Relaxed surfaces of Pr2Ni12As7 (P-6)

Miller indices refer to the conventional cell with roughly a = 9.3 Å, c = 3.9 Å. A slab's termination, or an adsorbate's site, needn't be the most stable one. Unless it was free, the lattice is the bulk crystal's, which may come from another functional.

A (10-10) slab (7 As, 12 Ni and 2 Pr atoms), relaxed in RPBE with the first 8 atoms held:
21
Lattice="3.9529 0 0 0 9.5008 0 0 0 22.4137" pbc="T T F"
Ni 0 2.019 9.752
Ni 0 7.569 9.902
Ni 1.976 0.075 10.37
As 1.976 2.381 11.144
Pr 0 4.75 11.429
Ni 1.976 7.265 11.77
As 0 8.638 11.982
Ni 0 1.524 12.264
As 0 3.141 7.661
Ni 1.976 1.338 8.16
Ni 1.976 8.223 8.306
As 0 9.486 8.282
Ni 0 5.321 8.527
Ni 1.976 3.724 9.026
As 1.976 6.173 9.459
Ni 1.976 3.131 13.491
Ni 0 6.981 13.571
As 1.976 5.731 13.823
Pr 1.976 9.474 14.097
Ni 0 4.57 14.347
As 0 2.254 14.564

A (10-10) slab (7 As, 12 Ni and 2 Pr atoms), relaxed in RPBE with the first 11 atoms held:
21
Lattice="3.9529 0 0 0 9.5008 0 0 0 22.4137" pbc="T T F"
As 0 3.141 6.411
Ni 1.976 1.338 6.91
As 0 9.486 7.032
Ni 1.976 8.223 7.056
Ni 0 5.321 7.277
Ni 1.976 3.724 7.776
As 1.976 6.173 8.209
Ni 0 2.019 8.502
Ni 0 7.569 8.652
Ni 1.976 0.075 9.12
As 1.976 2.381 9.894
Pr 0 4.717 10.195
Ni 1.976 7.241 10.453
As 0 8.76 10.629
Ni 0 1.619 11.076
Ni 0 7.055 12.213
Ni 1.976 3.169 12.264
As 1.976 5.807 12.529
Pr 1.976 0.011 12.798
Ni 0 4.642 13.082
As 0 2.314 13.365

A (10-10) slab (7 As, 12 Ni and 2 Pr atoms), relaxed in RPBE with the first 10 atoms held:
21
Lattice="3.9529 0 0 0 9.5008 0 0 0 22.4137" pbc="T T F"
As 0 2.254 6.599
Ni 0 4.57 6.817
Pr 1.976 9.474 7.067
As 1.976 5.731 7.341
Ni 0 6.981 7.592
Ni 1.976 3.131 7.673
Ni 0 1.524 8.899
As 0 8.638 9.182
Ni 1.976 7.265 9.394
Pr 0 4.75 9.734
As 1.976 2.426 10.063
Ni 1.976 0.114 10.433
Ni 0 7.723 11.33
Ni 0 1.941 11.426
As 1.976 6.25 11.679
Ni 1.976 3.787 12.148
Ni 0 5.411 12.6
Ni 1.976 8.351 12.759
Ni 1.976 1.362 12.928
As 0 0.041 13.012
As 0 3.215 13.448

A (10-10) slab with N added as an adsorbate (14 As, 1 N, 24 Ni and 4 Pr atoms), relaxed in RPBE with the first 22 atoms held:
43
Lattice="7.9058 0 0 0 9.5008 0 0 0 22.4137" pbc="T T F"
As 0 3.141 6.411
As 3.953 3.141 6.411
Ni 1.976 1.338 6.91
Ni 5.929 1.338 6.91
As 0 9.486 7.032
As 3.953 9.486 7.032
Ni 1.976 8.223 7.056
Ni 5.929 8.223 7.056
Ni 0 5.321 7.277
Ni 3.953 5.321 7.277
Ni 1.976 3.724 7.776
Ni 5.929 3.724 7.776
As 1.976 6.173 8.209
As 5.929 6.173 8.209
Ni 0 2.019 8.502
Ni 3.953 2.019 8.502
Ni 0 7.569 8.652
Ni 3.953 7.569 8.652
Ni 1.976 0.075 9.12
Ni 5.929 0.075 9.12
As 1.976 2.381 9.894
As 5.929 2.381 9.894
Pr 0 4.725 10.196
Pr 3.953 4.716 10.165
Ni 1.961 7.261 10.466
Ni 5.945 7.261 10.466
As 0 8.747 10.633
As 3.953 8.778 10.672
Ni 0 1.575 11.064
Ni 3.953 1.629 11.083
Ni 1.99 3.178 12.25
Ni 5.916 3.178 12.25
Ni 3.953 7.039 12.195
Ni 0 7.132 12.424
As 1.985 5.766 12.464
As 5.921 5.766 12.463
Ni 0 4.659 13.043
Ni 3.953 4.64 13.084
Pr 1.877 9.426 13.097
Pr 6.029 9.426 13.097
As 0 2.382 13.31
As 3.953 2.336 13.369
N 0 8.438 13.806

A (10-10) slab with N added as an adsorbate (14 As, 1 N, 24 Ni and 4 Pr atoms), relaxed in RPBE with the first 22 atoms held:
43
Lattice="7.9058 0 0 0 9.5008 0 0 0 22.4137" pbc="T T F"
As 0 3.141 6.411
As 3.953 3.141 6.411
Ni 1.976 1.338 6.91
Ni 5.929 1.338 6.91
As 0 9.486 7.032
As 3.953 9.486 7.032
Ni 1.976 8.223 7.056
Ni 5.929 8.223 7.056
Ni 0 5.321 7.277
Ni 3.953 5.321 7.277
Ni 1.976 3.724 7.776
Ni 5.929 3.724 7.776
As 1.976 6.173 8.209
As 5.929 6.173 8.209
Ni 0 2.019 8.502
Ni 3.953 2.019 8.502
Ni 0 7.569 8.652
Ni 3.953 7.569 8.652
Ni 1.976 0.075 9.12
Ni 5.929 0.075 9.12
As 1.976 2.381 9.894
As 5.929 2.381 9.894
Pr 0 4.716 10.182
Pr 3.953 4.711 10.179
Ni 1.98 7.251 10.459
Ni 5.926 7.251 10.459
As 0 8.777 10.644
As 3.953 8.757 10.662
Ni 0 1.645 11.048
Ni 3.953 1.592 11.067
Ni 0 6.998 12.16
Ni 3.953 7.001 12.19
Ni 1.989 3.152 12.256
Ni 5.917 3.152 12.256
As 1.984 5.774 12.533
As 5.922 5.774 12.533
Pr 1.881 9.482 13.005
Pr 6.025 9.482 13.005
Ni 3.953 4.596 13.082
Ni 0 4.679 13.154
As 0 2.376 13.314
As 3.953 2.267 13.364
N 0 0.737 14.203

A (10-10) slab (14 As, 24 Ni and 4 Pr atoms), relaxed in RPBE with the first 22 atoms held:
42
Lattice="7.9058 0 0 0 9.5008 0 0 0 22.4137" pbc="T T F"
As 0 3.141 6.411
As 3.953 3.141 6.411
Ni 1.976 1.338 6.91
Ni 5.929 1.338 6.91
As 0 9.486 7.032
As 3.953 9.486 7.032
Ni 1.976 8.223 7.056
Ni 5.929 8.223 7.056
Ni 0 5.321 7.277
Ni 3.953 5.321 7.277
Ni 1.976 3.724 7.776
Ni 5.929 3.724 7.776
As 1.976 6.173 8.209
As 5.929 6.173 8.209
Ni 0 2.019 8.502
Ni 3.953 2.019 8.502
Ni 0 7.569 8.652
Ni 3.953 7.569 8.652
Ni 1.976 0.075 9.12
Ni 5.929 0.075 9.12
As 1.976 2.381 9.894
As 5.929 2.381 9.894
Pr 0 4.719 10.198
Pr 3.953 4.718 10.197
Ni 1.977 7.242 10.453
Ni 5.929 7.242 10.453
As 0 8.766 10.626
As 3.953 8.765 10.627
Ni 0 1.632 11.082
Ni 3.953 1.631 11.082
Ni 0 7.064 12.214
Ni 3.953 7.063 12.213
Ni 1.976 3.181 12.263
Ni 5.929 3.181 12.263
As 1.976 5.815 12.533
As 5.929 5.815 12.533
Pr 1.976 0.027 12.792
Pr 5.93 0.027 12.792
Ni 0 4.651 13.09
Ni 3.953 4.651 13.089
As 0 2.326 13.374
As 3.953 2.326 13.373

A (10-10) slab (14 As, 24 Ni and 4 Pr atoms), relaxed in RPBE with the first 21 atoms held:
42
Lattice="3.9529 0 0 0 9.5008 0 0 0 30.6416" pbc="T T F"
As 0 3.211 6.476
As 0 0.048 6.886
Ni 1.976 1.381 6.953
Ni 1.976 8.362 7.138
Ni 0 5.404 7.329
Ni 1.976 3.782 7.8
As 1.976 6.266 8.231
Ni 0 1.915 8.486
Ni 0 7.731 8.567
Ni 1.976 0.102 9.458
As 1.976 2.413 9.867
Pr 0 4.75 10.179
Ni 1.976 7.265 10.52
As 0 8.638 10.732
Ni 0 1.524 11.014
Ni 1.976 3.198 12.186
As 1.976 5.689 12.374
Ni 0 7.087 12.556
Pr 1.976 0 12.922
As 0 2.328 13.27
Ni 0 4.663 13.384
Ni 1.976 6.167 14.772
As 0 8.038 14.771
Ni 1.976 3.247 14.908
Ni 0 0.896 15.213
As 0 4.744 15.666
Ni 1.976 8.545 16.056
As 1.976 1.429 16.517
Ni 0 6.774 16.742
Ni 0 2.822 16.915
Ni 1.976 4.829 17.365
As 1.976 7.14 18.125
Pr 0 9.483 18.432
Ni 1.976 2.494 18.766
As 0 3.958 18.946
Ni 0 6.339 19.289
Ni 0 2.279 20.541
Ni 1.976 7.91 20.489
As 1.976 1.021 20.807
Pr 1.976 4.757 21.082
Ni 0 9.365 21.344
As 0 7.046 21.586

A (10-10) slab (14 As, 24 Ni and 4 Pr atoms), relaxed in RPBE with the first 21 atoms held:
42
Lattice="3.9529 0 0 0 9.5008 0 0 0 30.6416" pbc="T T F"
As 0 7.038 6.566
Ni 0 9.357 6.815
Pr 1.976 4.75 7.082
As 1.976 1.012 7.355
Ni 0 2.272 7.616
Ni 1.976 7.902 7.663
Ni 0 6.331 8.865
As 0 3.947 9.215
Ni 1.976 2.489 9.397
Pr 0 9.483 9.729
As 1.976 7.135 10.025
Ni 1.976 4.825 10.793
Ni 0 2.819 11.261
Ni 0 6.769 11.412
As 1.976 1.431 11.644
Ni 1.976 8.539 12.082
As 0 4.75 12.477
Ni 0 0.89 12.947
Ni 1.976 3.255 13.255
Ni 1.976 6.171 13.384
As 0 8.036 13.378
Ni 0 4.681 14.764
As 0 2.335 14.863
Pr 1.976 0.004 15.229
Ni 0 7.113 15.642
As 1.976 5.71 15.773
Ni 1.976 3.227 15.949
Ni 0 1.565 17.104
As 0 8.685 17.454
Ni 1.976 7.215 17.673
Pr 0 4.753 17.963
As 1.976 2.418 18.271
Ni 1.976 0.1 18.687
Ni 0 1.89 19.646
Ni 0 7.715 19.59
As 1.976 6.248 19.938
Ni 1.976 3.769 20.345
Ni 0 5.385 20.827
Ni 1.976 8.356 21.013
Ni 1.976 1.373 21.19
As 0 0.041 21.268
As 0 3.185 21.662

A (10-10) slab with H added as an adsorbate (28 As, 1 H, 48 Ni and 8 Pr atoms), relaxed in RPBE with the first 42 atoms held:
85
Lattice="7.9058 0 0 0 9.5008 0 0 0 30.6416" pbc="T T F"
As 0 3.211 6.476
As 3.953 3.211 6.476
As 0 0.048 6.886
As 3.953 0.048 6.886
Ni 1.976 1.381 6.953
Ni 5.929 1.381 6.953
Ni 1.976 8.362 7.138
Ni 5.929 8.362 7.138
Ni 0 5.404 7.329
Ni 3.953 5.404 7.329
Ni 1.976 3.782 7.8
Ni 5.929 3.782 7.8
As 1.976 6.266 8.231
As 5.929 6.266 8.231
Ni 0 1.915 8.486
Ni 3.953 1.915 8.486
Ni 0 7.731 8.567
Ni 3.953 7.731 8.567
Ni 1.976 0.102 9.458
Ni 5.929 0.102 9.458
As 1.976 2.413 9.867
As 5.929 2.413 9.867
Pr 0 4.75 10.179
Pr 3.953 4.75 10.179
Ni 1.976 7.265 10.52
Ni 5.929 7.265 10.52
As 0 8.638 10.732
As 3.953 8.638 10.732
Ni 0 1.524 11.014
Ni 3.953 1.524 11.014
Ni 1.976 3.198 12.186
Ni 5.929 3.198 12.186
As 1.976 5.689 12.374
As 5.929 5.689 12.374
Ni 0 7.087 12.556
Ni 3.953 7.087 12.556
Pr 1.976 0 12.922
Pr 5.929 0 12.922
As 0 2.328 13.27
As 3.953 2.328 13.27
Ni 0 4.663 13.384
Ni 3.953 4.663 13.384
Ni 1.994 6.161 14.769
Ni 5.941 6.159 14.771
As 0.002 8.033 14.766
As 3.955 8.038 14.77
Ni 2.024 3.253 14.912
Ni 5.956 3.255 14.911
Ni 0.004 0.887 15.207
Ni 3.958 0.902 15.218
As 0.037 4.742 15.662
As 3.987 4.732 15.669
Ni 1.975 8.539 16.051
Ni 5.932 8.54 16.051
As 1.982 1.423 16.516
As 5.938 1.424 16.516
Ni 0.002 6.768 16.736
Ni 3.955 6.761 16.733
Ni 0.013 2.807 16.889
Ni 3.964 2.818 16.936
Ni 2.002 4.827 17.376
Ni 5.978 4.828 17.37
As 1.975 7.134 18.117
As 5.934 7.132 18.116
Pr 3.957 9.469 18.412
Pr 0.004 9.499 18.453
Ni 1.964 2.482 18.789
Ni 5.951 2.485 18.787
As 0.008 3.91 18.915
As 3.96 3.952 18.971
Ni 0 6.266 19.261
Ni 3.952 6.33 19.266
Ni 3.954 2.245 20.532
Ni 1.982 7.903 20.472
Ni 5.926 7.899 20.471
Ni 0.002 2.358 20.709
As 1.978 0.972 20.767
As 5.932 0.976 20.767
Pr 1.957 4.722 21.119
Pr 5.957 4.721 21.119
Ni 0 9.347 21.35
Ni 3.956 9.341 21.346
As 0.002 7.038 21.53
As 3.954 7.02 21.562
H 0.004 3.467 21.898

A (10-10) slab with O added as an adsorbate (28 As, 48 Ni, 1 O and 8 Pr atoms), relaxed in RPBE with the first 42 atoms held:
85
Lattice="7.9058 0 0 0 9.5008 0 0 0 30.6416" pbc="T T F"
As 0 3.211 6.476
As 3.953 3.211 6.476
As 0 0.048 6.886
As 3.953 0.048 6.886
Ni 1.976 1.381 6.953
Ni 5.929 1.381 6.953
Ni 1.976 8.362 7.138
Ni 5.929 8.362 7.138
Ni 0 5.404 7.329
Ni 3.953 5.404 7.329
Ni 1.976 3.782 7.8
Ni 5.929 3.782 7.8
As 1.976 6.266 8.231
As 5.929 6.266 8.231
Ni 0 1.915 8.486
Ni 3.953 1.915 8.486
Ni 0 7.731 8.567
Ni 3.953 7.731 8.567
Ni 1.976 0.102 9.458
Ni 5.929 0.102 9.458
As 1.976 2.413 9.867
As 5.929 2.413 9.867
Pr 0 4.75 10.179
Pr 3.953 4.75 10.179
Ni 1.976 7.265 10.52
Ni 5.929 7.265 10.52
As 0 8.638 10.732
As 3.953 8.638 10.732
Ni 0 1.524 11.014
Ni 3.953 1.524 11.014
Ni 1.976 3.198 12.186
Ni 5.929 3.198 12.186
As 1.976 5.689 12.374
As 5.929 5.689 12.374
Ni 0 7.087 12.556
Ni 3.953 7.087 12.556
Pr 1.976 0 12.922
Pr 5.929 0 12.922
As 0 2.328 13.27
As 3.953 2.328 13.27
Ni 0 4.663 13.384
Ni 3.953 4.663 13.384
Ni 1.969 6.155 14.769
Ni 5.908 6.155 14.769
As 3.95 8.043 14.775
As 7.903 8.037 14.772
Ni 1.972 3.225 14.898
Ni 5.894 3.226 14.9
Ni 3.949 0.914 15.22
Ni 7.903 0.894 15.206
As 3.931 4.714 15.672
As 7.883 4.73 15.656
Ni 1.971 8.531 16.059
Ni 5.929 8.531 16.059
As 1.971 1.425 16.527
As 5.923 1.424 16.526
Ni 3.948 6.751 16.73
Ni 7.9 6.756 16.738
Ni 7.896 2.804 16.901
Ni 3.945 2.824 16.983
Ni 1.939 4.815 17.306
Ni 5.926 4.814 17.307
As 1.971 7.103 18.113
As 5.928 7.104 18.114
Pr 3.949 9.458 18.398
Pr 7.902 9.481 18.442
Ni 1.966 2.508 18.814
Ni 5.931 2.507 18.815
As 7.901 3.914 18.922
As 3.948 3.963 19.032
Ni 0 6.253 19.278
Ni 3.951 6.331 19.276
Ni 1.987 7.863 20.462
Ni 5.913 7.862 20.464
Ni 3.95 2.222 20.555
As 1.981 0.924 20.742
As 5.917 0.925 20.743
Ni 7.903 2.282 20.669
Pr 1.855 4.604 21.327
Pr 6.042 4.604 21.326
Ni 3.95 9.29 21.338
Ni 7.902 9.325 21.321
As 7.903 7.057 21.528
As 3.949 6.974 21.57
O 7.901 3.665 22.153

A (10-10) slab (28 As, 48 Ni and 8 Pr atoms), relaxed in RPBE with the first 42 atoms held:
84
Lattice="7.9058 0 0 0 9.5008 0 0 0 30.6416" pbc="T T F"
As 0 3.211 6.476
As 3.953 3.211 6.476
As 0 0.048 6.886
As 3.953 0.048 6.886
Ni 1.976 1.381 6.953
Ni 5.929 1.381 6.953
Ni 1.976 8.362 7.138
Ni 5.929 8.362 7.138
Ni 0 5.404 7.329
Ni 3.953 5.404 7.329
Ni 1.976 3.782 7.8
Ni 5.929 3.782 7.8
As 1.976 6.266 8.231
As 5.929 6.266 8.231
Ni 0 1.915 8.486
Ni 3.953 1.915 8.486
Ni 0 7.731 8.567
Ni 3.953 7.731 8.567
Ni 1.976 0.102 9.458
Ni 5.929 0.102 9.458
As 1.976 2.413 9.867
As 5.929 2.413 9.867
Pr 0 4.75 10.179
Pr 3.953 4.75 10.179
Ni 1.976 7.265 10.52
Ni 5.929 7.265 10.52
As 0 8.638 10.732
As 3.953 8.638 10.732
Ni 0 1.524 11.014
Ni 3.953 1.524 11.014
Ni 1.976 3.198 12.186
Ni 5.929 3.198 12.186
As 1.976 5.689 12.374
As 5.929 5.689 12.374
Ni 0 7.087 12.556
Ni 3.953 7.087 12.556
Pr 1.976 0 12.922
Pr 5.929 0 12.922
As 0 2.328 13.27
As 3.953 2.328 13.27
Ni 0 4.663 13.384
Ni 3.953 4.663 13.384
Ni 1.972 6.155 14.777
Ni 5.925 6.154 14.777
As 3.952 8.037 14.771
As 7.905 8.037 14.771
Ni 1.971 3.242 14.907
Ni 5.924 3.242 14.907
Ni -0.001 0.898 15.211
Ni 3.952 0.898 15.211
As 3.947 4.742 15.667
As 7.9 4.742 15.667
Ni 1.976 8.541 16.049
Ni 5.929 8.541 16.049
As 1.975 1.423 16.518
As 5.928 1.423 16.518
Ni 3.951 6.771 16.743
Ni 7.904 6.771 16.743
Ni 3.951 2.818 16.914
Ni 7.904 2.818 16.914
Ni 1.971 4.825 17.371
Ni 5.923 4.825 17.371
As 1.975 7.136 18.123
As 5.928 7.136 18.123
Pr 3.951 9.479 18.427
Pr 7.904 9.479 18.427
Ni 1.974 2.493 18.768
Ni 5.927 2.493 18.768
As 3.95 3.952 18.944
As 7.903 3.953 18.944
Ni 3.951 6.333 19.288
Ni 7.904 6.333 19.289
Ni 3.951 2.269 20.535
Ni 7.904 2.269 20.535
Ni 1.975 7.906 20.491
Ni 5.928 7.906 20.491
As 1.975 1.016 20.803
As 5.928 1.016 20.803
Pr 1.974 4.765 21.072
Pr 5.927 4.765 21.072
Ni 3.951 9.361 21.342
Ni 7.904 9.361 21.342
As 3.951 7.047 21.592
As 7.904 7.047 21.593

A (10-10) slab with CH3 added as an adsorbate (28 As, 1 C, 3 H, 48 Ni and 8 Pr atoms), relaxed in RPBE with the first 42 atoms held:
88
Lattice="7.9058 0 0 0 9.5008 0 0 0 30.6416" pbc="T T F"
As 0 3.211 6.476
As 3.953 3.211 6.476
As 0 0.048 6.886
As 3.953 0.048 6.886
Ni 1.976 1.381 6.953
Ni 5.929 1.381 6.953
Ni 1.976 8.362 7.138
Ni 5.929 8.362 7.138
Ni 0 5.404 7.329
Ni 3.953 5.404 7.329
Ni 1.976 3.782 7.8
Ni 5.929 3.782 7.8
As 1.976 6.266 8.231
As 5.929 6.266 8.231
Ni 0 1.915 8.486
Ni 3.953 1.915 8.486
Ni 0 7.731 8.567
Ni 3.953 7.731 8.567
Ni 1.976 0.102 9.458
Ni 5.929 0.102 9.458
As 1.976 2.413 9.867
As 5.929 2.413 9.867
Pr 0 4.75 10.179
Pr 3.953 4.75 10.179
Ni 1.976 7.265 10.52
Ni 5.929 7.265 10.52
As 0 8.638 10.732
As 3.953 8.638 10.732
Ni 0 1.524 11.014
Ni 3.953 1.524 11.014
Ni 1.976 3.198 12.186
Ni 5.929 3.198 12.186
As 1.976 5.689 12.374
As 5.929 5.689 12.374
Ni 0 7.087 12.556
Ni 3.953 7.087 12.556
Pr 1.976 0 12.922
Pr 5.929 0 12.922
As 0 2.328 13.27
As 3.953 2.328 13.27
Ni 0 4.663 13.384
Ni 3.953 4.663 13.384
Ni 1.979 6.156 14.775
Ni 5.927 6.156 14.775
As 0 8.037 14.767
As 3.953 8.041 14.771
Ni 1.979 3.245 14.911
Ni 5.922 3.245 14.911
Ni 3.952 0.906 15.214
Ni 7.905 0.894 15.206
As 3.951 4.723 15.668
As 7.904 4.728 15.667
Ni 1.972 8.539 16.053
Ni 5.933 8.539 16.054
As 1.973 1.423 16.521
As 5.93 1.424 16.521
Ni -0.001 6.76 16.729
Ni 3.952 6.754 16.726
Ni 3.95 2.815 16.939
Ni 7.905 2.804 16.911
Ni 1.964 4.813 17.375
Ni 5.937 4.812 17.373
As 1.972 7.124 18.108
As 5.932 7.123 18.109
Pr 3.952 9.461 18.405
Pr -0.001 9.495 18.454
Ni 1.951 2.479 18.805
Ni 5.953 2.479 18.804
As 3.952 3.947 18.977
As 7.905 3.889 18.955
Ni 0 6.26 19.253
Ni 3.951 6.327 19.257
Ni 3.953 2.234 20.529
Ni 1.98 7.886 20.46
Ni 5.924 7.885 20.46
As 1.978 0.955 20.748
As 5.929 0.957 20.748
Ni 0.003 2.412 20.842
Pr 1.941 4.701 21.134
Pr 5.961 4.703 21.131
Ni 3.953 9.323 21.333
Ni 7.905 9.331 21.328
As -0.001 7.027 21.519
As 3.952 7.003 21.551
C 7.889 3.228 22.776
H 6.969 3.654 23.248
H 0.082 2.256 23.281
H 0.786 3.845 23.251

A (10-10) slab with CH3 added as an adsorbate (28 As, 1 C, 3 H, 48 Ni and 8 Pr atoms), relaxed in RPBE with the first 42 atoms held:
88
Lattice="7.9058 0 0 0 9.5008 0 0 0 30.6416" pbc="T T F"
As 0 7.038 6.566
As 3.953 7.038 6.566
Ni 0 9.357 6.815
Ni 3.953 9.357 6.815
Pr 1.976 4.75 7.082
Pr 5.929 4.75 7.082
As 1.976 1.012 7.355
As 5.929 1.012 7.355
Ni 0 2.272 7.616
Ni 3.953 2.272 7.616
Ni 1.976 7.902 7.663
Ni 5.929 7.902 7.663
Ni 0 6.331 8.865
Ni 3.953 6.331 8.865
As 0 3.947 9.215
As 3.953 3.947 9.215
Ni 1.976 2.489 9.397
Ni 5.929 2.489 9.397
Pr 0 9.483 9.729
Pr 3.953 9.483 9.729
As 1.976 7.135 10.025
As 5.929 7.135 10.025
Ni 1.976 4.825 10.793
Ni 5.929 4.825 10.793
Ni 0 2.819 11.261
Ni 3.953 2.819 11.261
Ni 0 6.769 11.412
Ni 3.953 6.769 11.412
As 1.976 1.431 11.644
As 5.929 1.431 11.644
Ni 1.976 8.539 12.082
Ni 5.929 8.539 12.082
As 0 4.75 12.477
As 3.953 4.75 12.477
Ni 0 0.89 12.947
Ni 3.953 0.89 12.947
Ni 1.976 3.255 13.255
Ni 5.929 3.255 13.255
Ni 1.976 6.171 13.384
Ni 5.929 6.171 13.384
As 0 8.036 13.378
As 3.953 8.036 13.378
Ni 0.001 4.673 14.761
Ni 3.954 4.677 14.761
As 0 2.33 14.872
As 3.953 2.332 14.868
Pr 1.976 0.004 15.229
Pr 5.93 0.004 15.229
Ni 0.001 7.104 15.634
Ni 3.953 7.107 15.634
As 1.978 5.699 15.769
As 5.929 5.699 15.769
Ni 1.975 3.218 15.953
Ni 5.932 3.218 15.953
Ni 0 1.561 17.123
Ni 3.953 1.56 17.109
As 0 8.675 17.446
As 3.953 8.678 17.443
Ni 1.976 7.209 17.657
Ni 5.931 7.208 17.657
Pr 0.001 4.743 17.948
Pr 3.954 4.737 17.965
As 1.976 2.411 18.282
As 5.93 2.41 18.283
Ni 1.984 0.087 18.673
Ni 5.922 0.087 18.673
Ni 3.953 1.894 19.645
Ni 0 7.704 19.581
Ni 3.954 7.701 19.577
Ni -0.001 1.79 19.665
As 1.992 6.242 19.92
As 5.917 6.242 19.921
Ni 1.993 3.779 20.369
Ni 5.918 3.779 20.37
Ni 0.002 5.432 20.816
Ni 3.955 5.391 20.849
Ni 1.973 8.337 21.009
Ni 5.933 8.337 21.01
As 3.953 0.02 21.232
Ni 1.986 1.342 21.16
Ni 5.917 1.342 21.161
As 0 0 21.316
As 0.003 3.233 21.561
As 3.955 3.179 21.669
C 0.002 3.04 23.563
H 7.865 1.98 23.831
H 0.926 3.498 23.931
H 7.026 3.572 23.937
